Relaxed structures from a DFT study of C at the coincidence interface of Ru(0001) with TiN(001)

They can include metastable forms and reference structures, such as a clean host or a free molecule. Learned potentials proposed many of the starting structures, and made any amorphous part.

A slab (CN44Ru96Ti44), relaxed in r2SCAN with the first 38 atoms held:
185
Lattice="-2.7043 9.368 0 -10.8172 0 0 0 0 32.19" pbc="T T F"
N -4.201 0.799 12.841
Ti -6.295 1.341 12.812
Ti -3.885 2.95 12.849
N -5.932 3.42 12.803
Ti -7.97 3.885 12.824
Ti -5.561 5.494 12.841
N -7.658 6.037 12.838
N -5.207 7.596 12.832
Ti -7.274 8.098 12.827
N -9.36 8.602 12.834
Ti -2.168 0.465 12.855
N -8.354 1.766 12.853
N -1.807 2.53 12.89
N -10.05 4.297 12.887
Ti -1.456 4.745 12.945
N -3.506 5.061 12.86
Ti -9.691 6.379 12.852
N -11.797 6.827 12.91
Ti -3.165 7.312 12.892
Ti -11.395 8.887 12.901
N -2.778 9.357 12.914
Ti -10.409 2.086 12.95
Ru -7.976 2.171 14.945
Ru -5.228 7.061 14.946
Ru -3.906 0.036 14.987
Ru -2.406 2.287 15.001
Ru -9.383 4.516 14.982
Ru -3.836 4.66 14.959
Ru -7.951 6.779 14.987
Ru -9.302 9.159 14.955
Ru -5.298 2.245 15.125
Ru -6.622 4.506 15.125
Ru -3.728 9.281 15.093
Ru -10.725 6.883 15.151
Ru -2.468 6.917 15.277
Ru -12.013 9.252 15.31
Ru -10.657 2.24 15.373
Ru -11.979 4.565 15.367
C -1.373 4.641 5.399
N -2.117 0.441 6.511
N -6.296 1.286 6.506
N -10.474 2.13 6.531
N -3.846 2.981 6.527
N -8.029 3.841 6.502
N -5.554 5.545 6.498
N -9.739 6.403 6.529
N -3.103 7.249 6.528
N -7.285 8.104 6.503
N -11.462 8.947 6.512
Ti -1.748 2.475 6.614
Ti -10.026 4.234 6.608
Ti -3.559 5.146 6.61
Ti -11.822 6.924 6.629
Ti -0.03 0.01 6.69
Ti -4.218 0.854 6.664
Ti -8.402 1.686 6.679
Ti -5.945 3.388 6.657
N -1.382 4.693 6.692
Ti -7.643 5.997 6.662
Ti -5.18 7.694 6.671
Ti -9.359 8.532 6.67
N -4.211 0.861 8.633
Ti -3.828 2.999 8.647
N -5.928 3.413 8.624
N -10.099 4.261 8.648
Ti -1.376 4.69 8.613
N -3.48 5.124 8.64
N -7.654 5.973 8.633
N -11.829 6.834 8.648
N -5.19 7.672 8.643
N -9.371 8.524 8.643
N -0.027 0.011 8.663
Ti -2.125 0.435 8.677
Ti -6.3 1.291 8.658
N -8.392 1.715 8.652
Ti -10.486 2.151 8.677
N -1.748 2.552 8.653
Ti -8.014 3.849 8.658
Ti -5.571 5.54 8.652
Ti -9.749 6.382 8.651
Ti -3.094 7.237 8.674
Ti -7.284 8.096 8.656
Ti -11.458 8.952 8.687
Ti -4.197 0.839 10.71
Ti -8.402 1.717 10.731
Ti -5.928 3.418 10.699
Ti -7.651 5.998 10.704
Ti -5.181 7.65 10.72
Ti -9.379 8.551 10.723
Ti -0.032 0.017 10.752
N -2.117 0.436 10.781
N -6.298 1.292 10.757
N -10.483 2.143 10.82
Ti -1.741 2.569 10.79
N -3.835 2.981 10.77
N -8.028 3.854 10.759
Ti -10.119 4.259 10.797
N -1.375 4.69 10.798
Ti -3.473 5.105 10.764
N -5.554 5.537 10.759
N -9.745 6.399 10.779
Ti -11.83 6.826 10.77
N -3.097 7.243 10.802
N -7.282 8.102 10.759
N -11.468 8.949 10.804
Ru -6.585 7.726 17.115
Ru -7.894 0.669 17.226
Ru -5.226 0.674 17.151
Ru -2.516 0.671 17.176
Ru -6.586 2.997 17.206
Ru -3.875 3.025 17.189
Ru -7.927 5.329 17.175
Ru -5.23 5.385 17.168
Ru -9.264 7.673 17.159
Ru -3.893 7.699 17.211
Ru -9.245 3.03 17.276
Ru -10.596 5.373 17.301
Ru -2.549 5.353 17.304
Ru -11.974 7.712 17.338
Ru -10.643 0.679 17.355
Ru -1.201 3.008 17.353
Ru -5.225 2.231 19.335
Ru -6.571 4.579 19.334
Ru -3.902 4.572 19.341
Ru -7.919 6.918 19.322
Ru -5.245 6.922 19.325
Ru -9.267 9.25 19.331
Ru -6.583 9.258 19.318
Ru -10.623 2.25 19.401
Ru -7.921 2.227 19.357
Ru -2.553 2.221 19.356
Ru -11.984 4.591 19.392
Ru -9.27 4.578 19.371
Ru -10.617 6.924 19.379
Ru -2.537 6.925 19.382
Ru -11.971 9.272 19.397
Ru -3.899 9.254 19.364
Ru -10.639 0.672 21.512
Ru -7.92 0.674 21.513
Ru -5.223 0.674 21.478
Ru -2.528 0.676 21.505
Ru -9.276 3.016 21.526
Ru -6.573 3.018 21.485
Ru -3.879 3.02 21.505
Ru -1.179 3.014 21.503
Ru -10.63 5.359 21.522
Ru -7.922 5.362 21.488
Ru -5.229 5.363 21.497
Ru -2.531 5.358 21.501
Ru -11.985 7.698 21.518
Ru -9.271 7.701 21.493
Ru -6.58 7.703 21.482
Ru -3.882 7.702 21.499
Ru -7.923 2.236 23.641
Ru -5.228 2.232 23.644
Ru -2.527 2.236 23.645
Ru -9.276 4.58 23.644
Ru -6.578 4.577 23.644
Ru -3.879 4.578 23.64
Ru -10.629 6.922 23.646
Ru -7.928 6.92 23.639
Ru -5.231 6.919 23.638
Ru -2.527 6.92 23.648
Ru -11.985 9.263 23.647
Ru -9.278 9.261 23.639
Ru -6.583 9.258 23.637
Ru -3.88 9.261 23.645
Ru -10.636 2.237 23.65
Ru -11.99 4.577 23.651
Ru -10.632 0.67 25.686
Ru -7.927 0.672 25.688
Ru -5.222 0.672 25.686
Ru -2.528 0.675 25.688
Ru -9.282 3.016 25.69
Ru -6.574 3.015 25.687
Ru -3.88 3.014 25.688
Ru -1.168 3.013 25.686
Ru -10.637 5.358 25.689
Ru -7.926 5.357 25.687
Ru -5.23 5.356 25.688
Ru -2.521 5.359 25.685
Ru -11.986 7.696 25.686
Ru -9.278 7.697 25.688
Ru -6.577 7.698 25.686
Ru -3.877 7.702 25.685

A slab (CN44Ru96Ti44), relaxed in r2SCAN with the first 38 atoms held:
185
Lattice="-2.7043 9.368 0 -10.8172 0 0 0 0 32.19" pbc="T T F"
N -4.201 0.799 12.841
Ti -6.295 1.341 12.812
Ti -3.885 2.95 12.849
N -5.932 3.42 12.803
Ti -7.97 3.885 12.824
Ti -5.561 5.494 12.841
N -7.658 6.037 12.838
N -5.207 7.596 12.832
Ti -7.274 8.098 12.827
N -9.36 8.602 12.834
Ti -2.168 0.465 12.855
N -8.354 1.766 12.853
N -1.807 2.53 12.89
N -10.05 4.297 12.887
Ti -1.456 4.745 12.945
N -3.506 5.061 12.86
Ti -9.691 6.379 12.852
N -11.797 6.827 12.91
Ti -3.165 7.312 12.892
Ti -11.395 8.887 12.901
N -2.778 9.357 12.914
Ti -10.409 2.086 12.95
Ru -7.976 2.171 14.945
Ru -5.228 7.061 14.946
Ru -3.906 0.036 14.987
Ru -2.406 2.287 15.001
Ru -9.383 4.516 14.982
Ru -3.836 4.66 14.959
Ru -7.951 6.779 14.987
Ru -9.302 9.159 14.955
Ru -5.298 2.245 15.125
Ru -6.622 4.506 15.125
Ru -3.728 9.281 15.093
Ru -10.725 6.883 15.151
Ru -2.468 6.917 15.277
Ru -12.013 9.252 15.31
Ru -10.657 2.24 15.373
Ru -11.979 4.565 15.367
C -10.49 2.212 5.397
N -2.12 0.429 6.531
N -6.305 1.29 6.498
N -3.829 2.992 6.505
N -8.012 3.852 6.524
N -1.386 4.704 6.533
N -5.563 5.548 6.508
N -9.742 6.392 6.509
N -3.102 7.253 6.514
N -7.279 8.1 6.503
N -11.461 8.952 6.525
Ti -8.301 1.69 6.609
Ti -1.832 2.603 6.61
Ti -10.112 4.357 6.611
Ti -2.743 9.275 6.633
Ti -4.214 0.834 6.662
N -10.478 2.14 6.689
Ti -5.915 3.442 6.657
Ti -3.459 5.149 6.681
Ti -7.642 5.976 6.663
Ti -11.829 6.823 6.689
Ti -5.204 7.668 6.671
Ti -9.383 8.509 6.67
N -0.03 0 8.65
N -4.204 0.86 8.633
N -8.378 1.71 8.638
Ti -10.482 2.146 8.611
N -5.931 3.42 8.624
Ti -8.032 3.835 8.645
N -7.648 5.971 8.633
N -5.192 7.676 8.645
N -9.373 8.529 8.641
Ti -2.109 0.454 8.655
Ti -6.287 1.292 8.653
N -1.76 2.573 8.65
Ti -3.845 2.986 8.66
N -10.111 4.281 8.653
Ti -1.373 4.682 8.68
N -3.467 5.119 8.655
Ti -5.559 5.54 8.658
Ti -9.735 6.399 8.673
N -11.832 6.823 8.661
Ti -3.108 7.249 8.688
Ti -7.279 8.102 8.656
Ti -11.471 8.965 8.672
Ti -4.202 0.837 10.707
Ti -5.923 3.424 10.698
Ti -3.462 5.113 10.735
Ti -7.657 5.997 10.708
Ti -5.185 7.648 10.727
Ti -9.382 8.55 10.717
Ti -0.029 0.006 10.772
N -2.114 0.433 10.78
N -6.305 1.297 10.752
Ti -8.391 1.724 10.757
N -10.482 2.145 10.797
Ti -1.742 2.575 10.795
N -3.83 2.979 10.768
N -8.024 3.852 10.76
Ti -10.12 4.263 10.791
N -1.376 4.69 10.821
N -5.561 5.541 10.765
N -9.743 6.397 10.78
Ti -11.828 6.814 10.751
N -3.096 7.251 10.803
N -7.282 8.101 10.759
N -11.467 8.957 10.804
Ru -6.586 7.726 17.115
Ru -7.895 0.669 17.226
Ru -5.228 0.674 17.15
Ru -2.516 0.671 17.176
Ru -6.589 2.996 17.205
Ru -3.877 3.024 17.189
Ru -7.929 5.329 17.174
Ru -5.231 5.385 17.167
Ru -9.265 7.673 17.159
Ru -3.894 7.699 17.212
Ru -9.249 3.03 17.278
Ru -10.597 5.375 17.3
Ru -2.553 5.354 17.303
Ru -11.977 7.712 17.339
Ru -10.644 0.68 17.355
Ru -1.202 3.008 17.353
Ru -5.228 2.232 19.334
Ru -6.574 4.579 19.335
Ru -3.905 4.572 19.341
Ru -7.922 6.919 19.322
Ru -5.248 6.922 19.325
Ru -9.27 9.251 19.332
Ru -6.587 9.258 19.319
Ru -7.924 2.228 19.358
Ru -2.557 2.222 19.355
Ru -10.626 2.251 19.403
Ru -11.988 4.592 19.392
Ru -9.273 4.579 19.373
Ru -10.621 6.925 19.379
Ru -2.54 6.925 19.381
Ru -11.974 9.272 19.398
Ru -3.902 9.254 19.364
Ru -10.644 0.673 21.512
Ru -7.924 0.674 21.514
Ru -5.228 0.675 21.478
Ru -2.533 0.677 21.505
Ru -9.28 3.017 21.527
Ru -6.577 3.019 21.486
Ru -3.883 3.021 21.505
Ru -1.184 3.015 21.503
Ru -10.634 5.36 21.522
Ru -7.927 5.363 21.488
Ru -5.234 5.364 21.496
Ru -2.536 5.359 21.502
Ru -11.989 7.699 21.518
Ru -9.275 7.702 21.493
Ru -6.584 7.704 21.482
Ru -3.887 7.703 21.499
Ru -7.929 2.238 23.641
Ru -5.234 2.233 23.644
Ru -2.532 2.237 23.645
Ru -9.281 4.581 23.644
Ru -6.584 4.578 23.644
Ru -3.884 4.579 23.641
Ru -10.634 6.923 23.646
Ru -7.934 6.921 23.639
Ru -5.236 6.92 23.638
Ru -2.533 6.921 23.648
Ru -11.99 9.265 23.648
Ru -9.283 9.262 23.639
Ru -6.588 9.26 23.637
Ru -3.885 9.262 23.645
Ru -10.641 2.238 23.651
Ru -11.995 4.579 23.651
Ru -10.638 0.671 25.686
Ru -7.933 0.674 25.688
Ru -5.228 0.674 25.686
Ru -2.534 0.676 25.687
Ru -9.288 3.018 25.691
Ru -6.58 3.017 25.687
Ru -3.885 3.016 25.688
Ru -1.174 3.014 25.686
Ru -10.642 5.36 25.689
Ru -7.931 5.359 25.687
Ru -5.236 5.357 25.688
Ru -2.526 5.36 25.685
Ru -11.992 7.698 25.686
Ru -9.284 7.699 25.688
Ru -6.583 7.699 25.686
Ru -3.883 7.704 25.685

A slab (N44Ru96Ti44), relaxed in r2SCAN with the first 38 atoms held:
184
Lattice="-2.7043 9.368 0 -10.8172 0 0 0 0 32.19" pbc="T T F"
N -4.201 0.799 12.841
Ti -6.295 1.341 12.812
Ti -3.885 2.95 12.849
N -5.932 3.42 12.803
Ti -7.97 3.885 12.824
Ti -5.561 5.494 12.841
N -7.658 6.037 12.838
N -5.207 7.596 12.832
Ti -7.274 8.098 12.827
N -9.36 8.602 12.834
Ti -2.168 0.465 12.855
N -8.354 1.766 12.853
N -1.807 2.53 12.89
N -10.05 4.297 12.887
Ti -1.456 4.745 12.945
N -3.506 5.061 12.86
Ti -9.691 6.379 12.852
N -11.797 6.827 12.91
Ti -3.165 7.312 12.892
Ti -11.395 8.887 12.901
N -2.778 9.357 12.914
Ti -10.409 2.086 12.95
Ru -7.976 2.171 14.945
Ru -5.228 7.061 14.946
Ru -3.906 0.036 14.987
Ru -2.406 2.287 15.001
Ru -9.383 4.516 14.982
Ru -3.836 4.66 14.959
Ru -7.951 6.779 14.987
Ru -9.302 9.159 14.955
Ru -5.298 2.245 15.125
Ru -6.622 4.506 15.125
Ru -3.728 9.281 15.093
Ru -10.725 6.883 15.151
Ru -2.468 6.917 15.277
Ru -12.013 9.252 15.31
Ru -10.657 2.24 15.373
Ru -11.979 4.565 15.367
N -2.115 0.434 6.516
N -6.299 1.29 6.502
N -10.48 2.142 6.518
N -3.835 2.989 6.509
N -8.022 3.845 6.506
N -1.379 4.692 6.52
N -5.558 5.545 6.503
N -9.743 6.399 6.513
N -3.098 7.245 6.519
N -7.281 8.102 6.501
N -11.464 8.955 6.518
Ti -0.027 0.013 6.684
Ti -4.201 0.86 6.661
Ti -8.397 1.716 6.674
Ti -1.742 2.567 6.682
Ti -5.929 3.415 6.654
Ti -10.115 4.267 6.68
Ti -3.462 5.119 6.676
Ti -7.658 5.971 6.661
Ti -11.83 6.822 6.683
Ti -5.184 7.672 6.668
Ti -9.378 8.53 6.667
N -4.208 0.861 8.631
Ti -6.301 1.29 8.649
N -8.392 1.712 8.649
N -5.929 3.416 8.622
Ti -5.556 5.543 8.648
N -7.65 5.972 8.63
N -5.189 7.674 8.642
Ti -7.281 8.1 8.648
N -9.373 8.526 8.639
N -0.027 0.012 8.661
Ti -2.117 0.436 8.665
Ti -10.481 2.137 8.674
N -1.746 2.568 8.664
Ti -3.837 2.986 8.656
Ti -8.022 3.848 8.653
N -10.112 4.267 8.662
Ti -1.377 4.697 8.676
N -3.466 5.121 8.652
Ti -9.741 6.398 8.662
N -11.831 6.822 8.659
Ti -3.099 7.254 8.673
Ti -11.465 8.948 8.671
Ti -4.198 0.841 10.709
Ti -8.397 1.725 10.735
Ti -5.926 3.421 10.699
Ti -3.467 5.105 10.739
Ti -7.655 5.995 10.707
Ti -5.185 7.648 10.725
Ti -9.378 8.551 10.721
Ti -0.029 0.018 10.756
N -2.116 0.431 10.781
N -6.298 1.293 10.754
N -10.481 2.142 10.818
Ti -1.742 2.576 10.769
N -3.837 2.981 10.771
N -8.021 3.852 10.761
Ti -10.118 4.257 10.772
N -1.377 4.691 10.818
N -5.56 5.54 10.761
N -9.742 6.401 10.78
Ti -11.83 6.812 10.754
N -3.097 7.245 10.8
N -7.282 8.102 10.755
N -11.467 8.955 10.802
Ru -6.585 7.726 17.114
Ru -7.893 0.668 17.226
Ru -5.226 0.674 17.151
Ru -2.515 0.671 17.175
Ru -6.586 2.997 17.206
Ru -3.875 3.025 17.188
Ru -7.926 5.329 17.175
Ru -5.229 5.385 17.166
Ru -9.263 7.672 17.159
Ru -3.892 7.699 17.212
Ru -9.245 3.029 17.275
Ru -10.595 5.374 17.3
Ru -2.55 5.353 17.303
Ru -11.974 7.711 17.338
Ru -10.642 0.678 17.355
Ru -1.2 3.007 17.352
Ru -5.224 2.231 19.334
Ru -6.571 4.578 19.334
Ru -3.901 4.571 19.341
Ru -7.918 6.918 19.322
Ru -5.244 6.921 19.325
Ru -9.266 9.249 19.332
Ru -6.583 9.257 19.318
Ru -7.92 2.226 19.357
Ru -2.553 2.22 19.355
Ru -10.622 2.25 19.401
Ru -11.984 4.59 19.391
Ru -9.269 4.578 19.371
Ru -10.617 6.924 19.378
Ru -2.536 6.924 19.381
Ru -11.97 9.272 19.397
Ru -3.898 9.253 19.364
Ru -10.638 0.671 21.511
Ru -7.919 0.673 21.513
Ru -5.223 0.673 21.478
Ru -2.527 0.676 21.505
Ru -9.275 3.016 21.526
Ru -6.572 3.017 21.485
Ru -3.878 3.019 21.505
Ru -1.178 3.014 21.503
Ru -10.629 5.358 21.522
Ru -7.921 5.361 21.488
Ru -5.229 5.363 21.496
Ru -2.53 5.358 21.501
Ru -11.984 7.697 21.518
Ru -9.27 7.7 21.494
Ru -6.579 7.702 21.482
Ru -3.882 7.701 21.499
Ru -10.635 2.236 23.649
Ru -7.923 2.236 23.64
Ru -5.228 2.231 23.643
Ru -2.526 2.235 23.645
Ru -9.276 4.579 23.644
Ru -6.577 4.576 23.644
Ru -3.878 4.577 23.64
Ru -10.628 6.922 23.646
Ru -7.928 6.919 23.639
Ru -5.23 6.918 23.638
Ru -2.526 6.919 23.648
Ru -11.984 9.262 23.648
Ru -9.277 9.26 23.639
Ru -6.582 9.257 23.637
Ru -3.879 9.26 23.645
Ru -11.988 4.577 23.65
Ru -10.632 0.67 25.685
Ru -7.927 0.672 25.687
Ru -5.221 0.672 25.686
Ru -2.527 0.674 25.687
Ru -9.281 3.015 25.69
Ru -6.573 3.015 25.686
Ru -3.879 3.014 25.688
Ru -1.167 3.011 25.686
Ru -10.636 5.359 25.69
Ru -7.925 5.356 25.686
Ru -5.229 5.354 25.688
Ru -2.519 5.358 25.684
Ru -11.984 7.695 25.687
Ru -9.278 7.696 25.688
Ru -6.576 7.697 25.686
Ru -3.877 7.702 25.685
